Relaxed point defects in MoAlO4 (C2/m)

Each is one defect in a periodic cell, named by the atoms that it adds and removes. Nearby atoms may have rearranged, and its site needn't be the most stable one. Unless it was free, the lattice is the bulk crystal's, which may come from another functional.

O in place of one Al atom (Al15Mo16O65, charge -3), loosely relaxed in r2SCAN:
96
Lattice="9.091 5.7114 -0.02 -9.091 5.7114 0.02 -0.3376 5.7114 9.0933" pbc="T T T"
Mo 0.028 1.543 0.01
Mo -4.558 4.438 0.032
Mo -4.559 6.982 0.033
Mo 0.028 9.876 0.011
O -0.951 5.709 0.903
O 3.635 8.546 0.903
O -5.455 8.584 0.924
O -0.9 11.42 0.921
O -1.114 2.879 0.982
O -5.628 5.71 0.999
O 3.472 5.71 1.003
O -1.113 8.541 0.982
O 1.277 1.748 1.211
O 1.278 9.672 1.212
O -3.246 4.295 1.405
O 1.306 4.309 1.365
O -3.245 7.123 1.404
O 1.305 7.109 1.365
O 5.869 7.099 1.36
O -3.223 10.03 1.38
Al -2.254 5.709 2.231
Al 2.299 8.538 2.219
Al -6.792 8.593 2.238
Al -2.237 11.421 2.224
Al 2.089 5.71 2.318
Al -2.443 8.576 2.318
Al 6.647 8.554 2.299
O 1.538 11.42 2.741
O 7.632 7.161 3.136
O -1.466 4.258 3.168
O 3.066 4.334 3.174
O 3.066 7.085 3.174
O -1.466 7.162 3.169
O -5.873 7.35 3.235
O 3.219 9.779 3.216
O -1.46 9.97 3.156
O 0.913 8.569 3.544
O -3.59 5.71 3.566
O 0.752 5.71 3.642
O -8.177 8.562 3.564
O -3.604 11.421 3.558
O 5.379 8.496 3.657
O -3.712 8.634 3.676
O 0.642 11.42 3.746
Mo -4.733 7.004 4.514
Mo 4.358 10.127 4.495
Mo -0.171 4.158 4.551
Mo 4.399 7.016 4.55
Mo -0.171 7.262 4.551
Mo -0.194 9.833 4.581
Mo -4.692 10.115 4.57
Mo -0.193 13.01 4.58
O -1.092 5.709 5.446
O 3.471 8.522 5.488
O -5.619 8.608 5.509
O 7.827 8.588 5.547
O -1.103 11.42 5.479
O 3.302 11.421 5.539
O 3.306 5.71 5.57
O -1.265 8.543 5.566
O -3.408 7.131 5.931
O 1.149 7.152 5.909
O -7.941 9.978 5.928
O 1.173 9.97 5.901
O 5.682 9.998 5.912
O 1.172 12.872 5.901
O -3.395 10.032 5.961
O -3.394 12.81 5.96
Al -2.441 5.71 6.774
Al -6.965 8.564 6.79
Al 2.126 8.567 6.77
Al -2.433 11.421 6.792
Al 1.928 5.71 6.87
Al -2.649 8.535 6.887
Al 6.443 8.595 6.867
Al 1.931 11.421 6.853
O 2.877 7.126 7.729
O -1.683 7.177 7.7
O -6.214 10.005 7.75
O -1.675 9.983 7.726
O 2.891 10.024 7.716
O 7.408 9.955 7.68
O 2.891 12.818 7.715
O -1.675 12.86 7.727
O 0.701 8.614 8.001
O 0.702 14.228 8
O -3.816 11.421 8.113
O 5.281 11.421 8.072
O 0.59 5.71 8.157
O -3.98 8.553 8.21
O 5.111 8.578 8.19
O 0.579 11.421 8.15
Mo -0.346 9.853 9.074
Mo 4.213 10.122 9.082
Mo 4.213 12.72 9.082
Mo -0.345 12.989 9.073

O in place of one Al atom (Al15Mo16O65, charge +2, atomic moments summing to 0.9 μB), loosely relaxed in r2SCAN:
96
Lattice="9.091 5.7114 -0.02 -9.091 5.7114 0.02 -0.3376 5.7114 9.0933" pbc="T T T"
Mo -4.577 4.249 0.045
Mo -4.567 7.162 0.036
O -1.022 2.944 0.917
O -5.433 5.709 0.859
O -0.914 5.71 0.884
O -5.472 8.543 0.925
O -1.022 8.475 0.915
O 3.615 8.585 0.908
O 3.504 5.708 0.998
O -1.023 11.42 1.002
O 1.258 1.683 1.172
O 1.256 9.733 1.172
O 5.86 7.157 1.334
O -3.224 4.295 1.394
O 1.317 4.308 1.362
O -3.223 7.126 1.395
O 1.316 7.11 1.363
O -3.23 9.975 1.355
Al -2.282 5.71 2.256
Al 2.094 5.709 2.347
Al 2.233 8.543 2.26
Al -6.853 8.586 2.275
Al -2.427 8.556 2.347
Al 6.664 8.575 2.327
Al -2.312 11.421 2.314
O 1.576 11.418 2.763
O 7.645 7.155 3.14
O -1.45 4.26 3.156
O 3.062 4.319 3.161
O 3.062 7.101 3.16
O -1.451 7.161 3.156
O -5.876 7.34 3.216
O 3.212 9.792 3.197
O -1.445 9.976 3.159
O -3.636 11.421 3.537
O -3.593 5.71 3.585
O -8.205 8.553 3.571
O 0.883 8.578 3.552
O 0.757 5.71 3.661
O 5.386 8.51 3.664
O -3.704 8.623 3.685
O 0.701 11.421 3.749
Mo -0.163 4.178 4.55
Mo -4.74 7.011 4.514
Mo 4.397 7.031 4.54
Mo 4.35 10.121 4.493
Mo -0.164 7.241 4.551
Mo -0.219 9.803 4.605
Mo -4.694 10.101 4.56
Mo -0.217 13.04 4.602
O -1.083 5.709 5.456
O 3.321 5.71 5.544
O 3.471 8.531 5.481
O -5.62 8.6 5.501
O -1.103 11.421 5.456
O -1.259 8.534 5.582
O 7.836 8.598 5.562
O 3.311 11.421 5.555
O 1.152 7.175 5.91
O -7.938 9.955 5.93
O 1.148 9.983 5.915
O 5.689 9.992 5.936
O 1.148 12.859 5.916
O -3.401 7.137 5.957
O -3.402 10.04 5.964
O -3.4 12.803 5.963
Al -2.464 5.709 6.717
Al 2.119 8.563 6.74
Al 2.016 5.71 6.783
Al -6.971 8.568 6.759
Al 6.47 8.575 6.83
Al -2.471 11.421 6.786
Al 1.946 11.421 6.832
Al -2.624 8.556 6.851
O 2.857 7.14 7.738
O -1.662 7.178 7.75
O -1.692 10.018 7.734
O 2.9 9.99 7.747
O 7.429 9.953 7.729
O -1.691 12.824 7.733
O 2.902 12.854 7.747
O -6.234 9.993 7.758
O 0.66 5.709 8.024
O 0.619 8.689 8.075
O 5.288 11.419 8.081
O 0.62 14.153 8.074
O -3.955 8.627 8.196
O -3.948 11.424 8.207
O 0.577 11.421 8.179
O -3.954 14.218 8.194
Mo -0.312 7.002 9.09
Mo -0.352 9.882 9.078
Mo 4.222 10.153 9.08
Mo 4.223 12.683 9.079
Mo -0.352 12.96 9.077
Mo -0.312 15.839 9.09

O in place of one Al atom (Al15Mo16O65, charge +4, atomic moments summing to 0.9 μB), loosely relaxed in r2SCAN:
96
Lattice="9.091 5.7114 -0.02 -9.091 5.7114 0.02 -0.3376 5.7114 9.0933" pbc="T T T"
Mo 0.028 1.275 0.005
Mo -4.566 4.253 0.03
Mo -4.576 7.164 0.04
Mo 0.028 10.144 0.005
O -1.015 2.936 0.908
O -5.426 5.709 0.86
O -0.908 5.708 0.881
O -5.485 8.535 0.918
O -1.015 8.483 0.906
O 3.607 8.598 0.895
O 3.499 5.709 1
O -1.036 11.421 1.014
O 1.261 1.659 1.181
O 1.26 9.759 1.18
O -3.22 4.293 1.394
O 1.318 4.303 1.36
O -3.22 7.126 1.393
O 1.317 7.114 1.359
O 5.84 7.142 1.356
O -3.252 9.989 1.377
Al 2.216 2.863 2.241
Al -2.268 5.71 2.234
Al 2.219 8.556 2.239
Al -2.355 2.859 2.266
Al -2.352 8.56 2.264
Al 2.101 5.71 2.353
Al -2.381 11.421 2.365
O 1.634 11.423 2.807
O -1.459 4.259 3.151
O 3.068 4.305 3.17
O 3.067 7.116 3.169
O 7.61 7.146 3.155
O -1.459 7.16 3.151
O 3.244 9.76 3.233
O -1.479 9.985 3.173
O -5.845 7.373 3.253
O 0.875 8.584 3.539
O -3.603 5.71 3.587
O -8.216 8.545 3.562
O 5.42 8.452 3.629
O -3.669 8.678 3.646
O 0.756 5.709 3.655
O -3.767 11.421 3.677
O 0.685 11.421 3.725
Mo -0.166 4.177 4.545
Mo -4.718 6.985 4.529
Mo -0.165 7.241 4.543
Mo 4.39 7.235 4.548
Mo 4.373 10.146 4.509
Mo -0.223 9.806 4.6
Mo -4.699 9.893 4.565
Mo -0.225 13.035 4.601
O -1.097 5.709 5.443
O 3.461 5.71 5.414
O 3.436 8.485 5.516
O -5.655 8.646 5.536
O -1.111 11.421 5.456
O 3.325 11.42 5.538
O -1.25 8.528 5.587
O 7.842 8.602 5.571
O -3.417 7.163 5.937
O 1.178 7.16 5.889
O -7.913 9.971 5.908
O 1.154 9.984 5.909
O 5.673 9.967 5.918
O 1.154 12.857 5.909
O -3.41 10.019 5.959
O -3.41 12.823 5.961
Al -2.439 5.709 6.741
Al 2.065 5.71 6.73
Al -7.054 8.571 6.829
Al 2.035 8.561 6.811
Al -2.48 11.421 6.78
Al 1.93 11.421 6.838
Al -2.588 8.556 6.885
Al 6.499 8.574 6.869
O 2.875 7.127 7.708
O -1.668 7.163 7.746
O -6.216 10.004 7.728
O -1.691 10.019 7.736
O 2.89 9.99 7.74
O 7.422 9.968 7.727
O -1.691 12.821 7.738
O 2.892 12.854 7.739
O 0.669 5.71 8.02
O 0.61 8.679 8.082
O 5.267 11.421 8.062
O 0.612 14.164 8.079
O -3.949 8.612 8.202
O -3.947 11.419 8.201
O 0.574 11.421 8.181
O -3.951 14.229 8.205
Mo -0.349 9.894 9.08
Mo 4.216 10.156 9.076
Mo 4.213 12.684 9.078
Mo -0.346 12.949 9.077

O in place of one Al atom (Al15Mo16O65, charge -2, atomic moments summing to 0.9 μB), loosely relaxed in r2SCAN:
96
Lattice="9.091 5.7114 -0.02 -9.091 5.7114 0.02 -0.3376 5.7114 9.0933" pbc="T T T"
Mo 0.03 1.54 0.006
Mo -4.56 4.436 0.033
Mo -4.56 6.984 0.034
Mo 0.03 9.878 0.006
O 3.637 2.878 0.902
O -0.949 5.709 0.905
O 3.636 8.54 0.902
O -0.891 11.42 0.928
O -1.104 2.877 0.989
O -5.621 5.71 1.005
O 3.479 5.71 0.999
O -1.104 8.542 0.989
O 1.283 1.749 1.209
O 1.284 9.668 1.208
O -3.244 4.294 1.403
O 1.306 4.31 1.364
O -3.243 7.124 1.402
O 1.305 7.108 1.364
O 5.877 7.099 1.365
O -3.215 10.031 1.385
Al 2.303 2.893 2.212
Al -2.261 5.71 2.225
Al 2.303 8.526 2.212
Al -2.243 11.421 2.219
Al 2.099 5.71 2.307
Al -2.446 8.572 2.312
Al 6.645 8.559 2.292
O 1.567 11.422 2.745
O -1.466 4.257 3.173
O 3.064 4.336 3.175
O 3.064 7.084 3.174
O 7.66 7.139 3.153
O -1.466 7.162 3.174
O -5.875 7.361 3.235
O 3.213 9.772 3.216
O -1.43 9.992 3.172
O -3.591 5.71 3.567
O 0.755 5.71 3.638
O -8.195 8.574 3.573
O 0.896 8.555 3.553
O -3.6 11.421 3.562
O 5.386 8.498 3.658
O -3.703 8.634 3.678
O 0.697 11.421 3.729
Mo -4.733 7.002 4.515
Mo 4.358 10.129 4.494
Mo -0.169 4.189 4.55
Mo 4.398 7.016 4.551
Mo -0.169 7.23 4.55
Mo -0.214 9.793 4.599
Mo -4.692 10.115 4.57
Mo -0.213 13.049 4.598
O -1.097 5.709 5.452
O 3.466 8.524 5.485
O -5.625 8.606 5.505
O 7.823 8.599 5.549
O -1.097 11.42 5.466
O 3.295 11.421 5.531
O 3.305 5.71 5.568
O -1.27 8.532 5.568
O -3.411 7.134 5.929
O 1.145 7.153 5.907
O -7.945 9.977 5.926
O 1.152 9.988 5.877
O 5.679 9.995 5.909
O 1.151 12.853 5.878
O -3.394 10.031 5.96
O -3.393 12.811 5.958
Al -2.448 5.71 6.781
Al -6.959 8.567 6.793
Al 2.132 8.563 6.773
Al -2.437 11.421 6.794
Al 1.935 5.709 6.875
Al -2.662 8.539 6.897
Al 6.43 8.592 6.878
Al 1.933 11.421 6.86
O 2.875 7.126 7.731
O -1.684 7.179 7.704
O -1.676 9.982 7.725
O 2.884 10.026 7.71
O 7.407 9.952 7.684
O 2.885 12.816 7.709
O -1.676 12.86 7.725
O -6.217 10.005 7.752
O 0.695 8.615 7.994
O 0.695 14.226 7.992
O -3.821 11.421 8.115
O 0.574 11.421 8.148
O 5.278 11.421 8.072
O 0.586 5.709 8.153
O -3.984 8.552 8.212
O 5.107 8.579 8.191
Mo -0.348 9.857 9.074
Mo 4.213 10.117 9.081
Mo 4.213 12.726 9.082
Mo -0.348 12.984 9.073

O in place of one Mo atom (Al16Mo15O65, charge +2), loosely relaxed in r2SCAN:
96
Lattice="9.091 5.7114 -0.02 -9.091 5.7114 0.02 -0.3376 5.7114 9.0933" pbc="T T T"
Mo 4.528 6.998 0
Mo -0.107 9.92 0.113
O 0.106 3.812 0.675
O 3.619 2.858 0.885
O -1.001 8.616 0.946
O 3.634 8.556 0.901
O -0.887 11.394 0.91
O -5.598 5.705 1.025
O 3.43 5.682 1.01
O -1 5.884 0.988
O -0.876 2.776 1.133
O 5.917 7.153 1.33
O -3.204 4.319 1.378
O -7.731 7.137 1.356
O -3.244 7.135 1.386
O 1.312 7.151 1.355
O -3.221 10.027 1.374
O 1.33 10.005 1.365
O 1.241 4.12 1.487
Al -6.783 8.495 2.25
Al 2.252 8.563 2.179
Al -2.267 11.44 2.229
Al -2.326 5.736 2.291
Al -2.405 8.57 2.265
Al 6.669 8.597 2.289
Al 2.094 11.403 2.334
Al 2.065 5.74 2.351
O -1.508 4.289 3.185
O 3.04 4.264 3.152
O -6.015 7.08 3.217
O 3.066 7.137 3.182
O -1.53 7.177 3.187
O 7.579 7.169 3.164
O -1.51 9.977 3.165
O 3.054 9.984 3.173
O 5.418 5.758 3.501
O 0.868 8.569 3.505
O -3.754 5.689 3.65
O 0.737 5.693 3.635
O -8.167 8.532 3.602
O -3.803 8.507 3.591
O 5.31 8.616 3.609
O 0.736 11.439 3.639
Mo -0.172 7.268 4.548
Mo 4.426 10.049 4.493
Mo -4.726 10.218 4.535
Mo -0.186 12.972 4.548
Mo -0.173 4.147 4.553
Mo 4.388 7.038 4.554
Mo -4.753 7.328 4.634
Mo -0.182 9.865 4.551
O 3.485 8.608 5.426
O -1.118 11.418 5.426
O 3.44 11.419 5.421
O -1.098 5.729 5.458
O 3.297 5.752 5.523
O -5.748 8.53 5.516
O -1.255 8.554 5.548
O 7.833 8.563 5.541
O 1.193 7.142 5.844
O -3.517 9.901 5.821
O -3.423 7.115 5.911
O 1.19 9.987 5.866
O 5.695 10 5.908
O -3.402 12.83 5.906
O -7.981 9.975 5.981
O 1.129 12.867 5.956
Al 2.159 8.574 6.706
Al -2.424 5.725 6.792
Al -2.348 11.405 6.847
Al 1.987 11.415 6.787
Al 1.928 5.712 6.852
Al -2.589 14.292 6.919
Al 1.935 14.278 6.936
Al -2.545 8.636 6.987
O 2.918 7.12 7.675
O -1.749 10.006 7.662
O 2.907 10.021 7.665
O 7.438 10.021 7.71
O 2.867 12.829 7.715
O -1.637 12.901 7.734
O -1.657 7.165 7.782
O -6.251 10.014 7.753
O 0.786 8.386 7.912
O -3.858 11.422 8.033
O 0.66 11.423 8.143
O 5.255 11.428 8.061
O 0.577 5.779 8.189
O -4.012 8.547 8.181
O 5.135 8.569 8.183
O 0.582 14.321 8.237
Mo -0.14 7.378 8.93
Mo -4.874 10.114 9.092
Mo 4.19 10.113 9.081
Mo -0.308 12.527 9.053
Mo -4.885 12.704 9.091

O in place of one Mo atom (Al16Mo15O65, charge +4), loosely relaxed in r2SCAN:
96
Lattice="9.091 5.7114 -0.02 -9.091 5.7114 0.02 -0.3376 5.7114 9.0933" pbc="T T T"
Mo -4.595 7.284 0.033
Mo -0.013 10.106 0.027
Mo 4.437 7.025 0.076
O 1.13 3.731 0.302
O -5.484 5.685 0.902
O 3.508 5.697 0.945
O -0.995 5.812 0.936
O 3.621 8.53 0.885
O -0.928 8.606 0.907
O -1.097 2.785 0.964
O -0.962 11.334 0.964
O -5.595 8.565 1.067
O -3.238 7.134 1.339
O -3.252 9.995 1.347
O -3.259 4.295 1.387
O -7.76 7.142 1.426
O 1.338 7.125 1.389
O 5.823 7.14 1.366
O 1.381 9.993 1.364
O 1.23 4.177 1.658
Al -6.856 5.687 2.211
Al -2.32 5.697 2.226
Al 6.777 5.73 2.204
Al -2.269 8.556 2.179
Al 2.224 8.56 2.184
Al 2.107 5.699 2.301
Al 6.711 8.576 2.251
Al -6.939 8.504 2.448
O 7.595 7.163 3.146
O 3.081 9.971 3.14
O -1.522 4.28 3.177
O -6.033 7.064 3.227
O -1.489 7.113 3.167
O 3.06 7.105 3.179
O -1.485 9.996 3.177
O 3.052 4.239 3.25
O 5.42 5.766 3.509
O 0.866 8.568 3.509
O 0.756 5.61 3.634
O -3.755 5.706 3.639
O -3.74 8.5 3.579
O 5.319 8.617 3.635
O 0.801 11.444 3.567
O -8.34 8.541 3.753
Mo -0.151 7.285 4.51
Mo -0.193 9.823 4.549
Mo 4.435 10.078 4.495
Mo -0.1 12.733 4.452
Mo -0.28 4.371 4.632
Mo 4.371 7.075 4.567
Mo -4.719 7.369 4.616
Mo -4.711 10.26 4.571
O 3.432 8.611 5.444
O 7.973 8.582 5.394
O 3.446 11.407 5.436
O -1.133 11.477 5.418
O -1.174 5.7 5.492
O -5.742 8.526 5.514
O -1.234 8.538 5.512
O 3.323 5.769 5.589
O 1.166 7.057 5.777
O -3.5 9.866 5.841
O 1.17 10.053 5.812
O -3.434 7.099 5.949
O 5.705 10.004 5.914
O -3.371 12.825 5.904
O 1.143 12.866 5.912
O -7.988 9.988 5.983
Al 2.073 8.584 6.716
Al 2.016 11.446 6.795
Al -2.452 14.303 6.803
Al -7.163 11.411 6.915
Al -2.382 11.453 6.854
Al 6.566 11.464 6.931
Al 1.868 14.281 6.934
Al -2.489 8.592 6.964
O 0.526 8.359 7.604
O -1.79 10.033 7.612
O 2.871 7.157 7.726
O 2.889 10.01 7.703
O 7.411 10.014 7.682
O -1.655 12.911 7.698
O 2.87 12.871 7.709
O -1.719 7.159 7.795
O -6.251 9.981 7.758
O 5.216 8.557 8.059
O -3.947 11.397 8.127
O 0.669 11.567 8.087
O 0.593 5.728 8.207
O -4.014 8.579 8.215
O 5.109 11.476 8.189
O 0.551 14.315 8.238
Mo -4.801 10.068 9.002
Mo -0.202 7.727 9.088
Mo 4.186 9.823 9.076
Mo -0.329 12.593 9.077

O in place of one Mo atom (Al16Mo15O65, charge -2), loosely relaxed in r2SCAN:
96
Lattice="9.091 5.7114 -0.02 -9.091 5.7114 0.02 -0.3376 5.7114 9.0933" pbc="T T T"
Mo -0.011 2.029 0.105
O -1.52 2.606 0.814
O -5.4 8.542 0.915
O -0.935 8.624 0.87
O 3.615 8.573 0.884
O -0.919 11.413 0.913
O -5.623 5.715 0.995
O 3.469 5.681 0.989
O -1.003 5.878 0.964
O 0.228 3.734 1.098
O 1.579 4.202 1.287
O -3.201 10.015 1.35
O -3.281 4.345 1.396
O -3.213 7.135 1.35
O 5.726 7.051 1.422
O -7.773 7.153 1.387
O 1.331 7.161 1.37
O 1.342 9.99 1.4
Al -2.388 8.573 2.244
Al 2.271 8.564 2.187
Al -2.275 11.423 2.231
Al -2.303 5.718 2.259
Al 2.111 5.708 2.313
Al -6.725 8.526 2.254
Al 6.579 8.569 2.294
Al 2.091 11.426 2.307
O -1.503 4.247 3.141
O -1.472 7.181 3.143
O 7.6 7.175 3.123
O -1.462 9.972 3.133
O 3.091 4.282 3.171
O -6.017 7.078 3.177
O 3.071 7.11 3.162
O 3.082 10.006 3.174
O -8.16 8.57 3.548
O 0.919 8.571 3.535
O -3.629 5.748 3.559
O 0.747 5.683 3.592
O -3.78 8.566 3.612
O 5.295 8.586 3.631
O -3.617 11.436 3.56
O 0.754 11.434 3.636
Mo -0.174 4.147 4.505
Mo -0.164 7.274 4.529
Mo -0.17 9.864 4.541
Mo -0.176 12.985 4.518
Mo -4.683 7.084 4.592
Mo 4.389 7.053 4.557
Mo -4.697 10.169 4.569
Mo 4.378 10.177 4.551
O -1.098 5.71 5.402
O -1.111 11.434 5.39
O 3.285 5.729 5.536
O -5.674 8.561 5.462
O -1.266 8.559 5.489
O 3.441 8.582 5.455
O 7.827 8.573 5.498
O 3.291 11.462 5.546
O -3.387 7.115 5.943
O 1.146 7.139 5.884
O -3.463 9.939 5.882
O -7.973 9.966 5.931
O 1.141 9.984 5.902
O 5.68 10.013 5.898
O -3.393 12.809 5.926
O 1.114 12.893 5.917
Al 1.935 5.707 6.835
Al -2.368 5.755 6.802
Al -7.052 8.57 6.837
Al 2.093 8.567 6.776
Al -2.361 11.378 6.818
Al 1.94 11.428 6.826
Al 6.501 8.576 6.874
Al -2.525 8.607 6.97
O -1.701 9.992 7.627
O 2.899 7.112 7.692
O -1.574 7.161 7.689
O -6.223 10.009 7.72
O 2.887 10.02 7.698
O 7.424 9.999 7.669
O 2.854 12.841 7.715
O -1.65 12.902 7.701
O 0.742 8.471 8.032
O -3.839 11.411 8.048
O 5.125 8.566 8.148
O 5.281 11.433 8.065
O 0.636 11.529 8.125
O -3.99 8.542 8.202
O -8.467 11.346 8.184
O 0.609 14.321 8.206
Mo -4.879 10.108 9.085
Mo 4.204 10.109 9.063
Mo -0.338 12.607 9.08
Mo -4.876 12.703 9.083
Mo 4.197 12.713 9.075
Mo -0.322 15.79 9.087

O in place of one Mo atom (Al16Mo15O65, charge +3, atomic moments summing to 0.9 μB), loosely relaxed in r2SCAN:
96
Lattice="9.091 5.7114 -0.02 -9.091 5.7114 0.02 -0.3376 5.7114 9.0933" pbc="T T T"
Mo 4.523 7.009 0.006
Mo -0.115 9.916 0.115
O 0.12 3.81 0.674
O 3.618 2.858 0.882
O -1.008 8.616 0.945
O 3.629 8.559 0.909
O -0.89 11.394 0.907
O -5.599 5.703 1.024
O 3.432 5.684 1.006
O -1.003 5.883 0.987
O -0.88 2.783 1.124
O 5.92 7.157 1.333
O -3.203 4.32 1.384
O -7.737 7.139 1.358
O -3.247 7.135 1.39
O 1.301 7.156 1.369
O -3.226 10.027 1.375
O 1.321 9.999 1.378
O 1.226 4.117 1.511
Al 6.814 5.728 2.198
Al -6.772 8.492 2.238
Al 2.241 8.565 2.185
Al -2.338 5.74 2.282
Al 2.079 5.742 2.328
Al -2.418 8.572 2.265
Al 6.673 8.599 2.276
Al 2.111 11.403 2.312
O -1.491 4.301 3.196
O 3.033 4.265 3.152
O -6.02 7.081 3.217
O 3.056 7.145 3.189
O -1.531 7.186 3.197
O 7.59 7.157 3.175
O -1.512 9.979 3.163
O 3.046 9.983 3.185
O 5.414 5.758 3.499
O 0.744 5.697 3.63
O -8.167 8.526 3.609
O -3.813 8.502 3.596
O 0.819 8.58 3.556
O 5.324 8.62 3.607
O 0.74 11.427 3.633
O -3.752 5.692 3.654
Mo -0.172 7.16 4.549
Mo -0.181 9.933 4.547
Mo 4.438 10.039 4.485
Mo -4.73 10.217 4.529
Mo -0.181 12.979 4.547
Mo -0.173 4.116 4.556
Mo 4.384 7.04 4.552
Mo -4.765 7.318 4.64
O 3.496 8.612 5.431
O -1.106 11.381 5.434
O 3.456 11.432 5.425
O -1.103 5.733 5.465
O 3.296 5.751 5.521
O -5.753 8.53 5.515
O -1.164 8.603 5.511
O 7.839 8.554 5.538
O 1.197 7.15 5.839
O -3.512 9.904 5.814
O -3.396 7.141 5.915
O 1.208 9.993 5.855
O 5.702 10.003 5.909
O -3.393 12.82 5.903
O 1.122 12.857 5.949
O -7.992 9.99 5.97
Al 2.165 8.58 6.706
Al -2.45 5.726 6.813
Al -2.386 11.403 6.85
Al 1.999 11.413 6.795
Al 1.939 5.715 6.865
Al -2.597 14.289 6.925
Al 1.937 14.279 6.946
Al -2.572 8.616 6.974
O -1.743 9.989 7.628
O 2.921 7.122 7.675
O 2.909 10.022 7.668
O 7.439 10.021 7.704
O 2.865 12.833 7.716
O -1.636 12.892 7.724
O -1.653 7.167 7.768
O -6.253 10.014 7.751
O 0.782 8.388 7.901
O -3.855 11.416 8.043
O 0.66 11.423 8.144
O 5.247 11.433 8.069
O 0.579 5.781 8.189
O -4.014 8.553 8.187
O 5.135 8.568 8.185
O 0.577 14.321 8.234
Mo -0.139 7.379 8.921
Mo -0.313 12.528 9.049
Mo -4.876 10.11 9.096
Mo 4.19 10.107 9.08
Mo -4.886 12.706 9.091

O in place of one Mo atom (Al16Mo15O65, charge +5, atomic moments summing to 0.9 μB), loosely relaxed in r2SCAN:
96
Lattice="9.091 5.7114 -0.02 -9.091 5.7114 0.02 -0.3376 5.7114 9.0933" pbc="T T T"
Mo -4.589 7.285 0.021
Mo -0.009 10.034 0.015
Mo 4.423 7.028 0.085
O 0.65 3.966 0.546
O -1.19 2.687 0.905
O -5.478 5.683 0.878
O -1 5.841 0.944
O 3.619 8.534 0.865
O -0.942 8.639 0.918
O -0.929 11.399 0.915
O 3.505 5.705 0.95
O -5.593 8.559 1.053
O -3.24 7.135 1.343
O -3.247 9.998 1.347
O -3.264 4.296 1.387
O 1.339 7.142 1.39
O 5.796 7.124 1.379
O -7.766 7.159 1.399
O 1.376 9.998 1.362
O 1.399 4.206 1.598
Al -6.84 5.685 2.187
Al -2.341 5.701 2.239
Al 6.799 5.73 2.178
Al -2.301 8.558 2.203
Al 2.234 8.578 2.189
Al 6.686 8.573 2.256
Al 2.15 5.768 2.366
Al -6.889 8.475 2.458
O -1.496 4.276 3.139
O 7.604 7.164 3.136
O 3.092 9.979 3.13
O 3.047 4.259 3.23
O -6.022 7.046 3.208
O -1.493 7.124 3.174
O 3.083 7.151 3.184
O -1.472 10.003 3.166
O 5.431 5.761 3.513
O 0.875 8.571 3.522
O 0.763 5.642 3.632
O -3.745 8.502 3.579
O 5.335 8.619 3.639
O 0.815 11.433 3.564
O -3.757 5.701 3.657
O -8.332 8.541 3.708
Mo -0.084 12.729 4.43
Mo -0.149 7.286 4.507
Mo 4.416 10.045 4.503
Mo -0.28 4.365 4.626
Mo 4.395 7.059 4.58
Mo -4.707 7.342 4.612
Mo -0.201 9.818 4.555
Mo -4.705 10.254 4.567
O 7.978 8.595 5.38
O 3.443 11.405 5.432
O -1.127 11.484 5.408
O -1.178 5.688 5.471
O -5.741 8.514 5.489
O -1.242 8.537 5.511
O 3.43 8.613 5.455
O 3.315 5.769 5.569
O 1.136 7.09 5.834
O -3.507 9.866 5.841
O 1.151 10.031 5.845
O 5.704 10.001 5.917
O -3.361 12.832 5.91
O 1.141 12.866 5.899
O -3.435 7.102 5.95
O -7.979 9.988 5.96
Al 2.052 8.571 6.735
Al 2.02 11.441 6.787
Al -2.453 14.303 6.798
Al -7.169 11.411 6.916
Al 6.531 11.43 6.908
Al -2.346 11.452 6.858
Al 1.909 14.279 6.893
Al -2.496 8.591 6.951
O -1.763 10.018 7.599
O -1.689 7.111 7.739
O 2.896 7.14 7.713
O -6.233 9.98 7.736
O 2.868 10.003 7.725
O 7.414 10.009 7.679
O -1.628 12.923 7.699
O 2.874 12.866 7.696
O 0.629 8.37 7.86
O 5.226 8.562 8.058
O -3.916 11.399 8.12
O 0.678 11.563 8.099
O -3.991 8.578 8.215
O -8.507 11.421 8.226
O 5.107 11.469 8.189
O 0.578 14.335 8.214
Mo -4.781 10.074 8.981
Mo -0.309 7.53 9.091
Mo 4.195 9.833 9.069
Mo -0.319 12.593 9.08
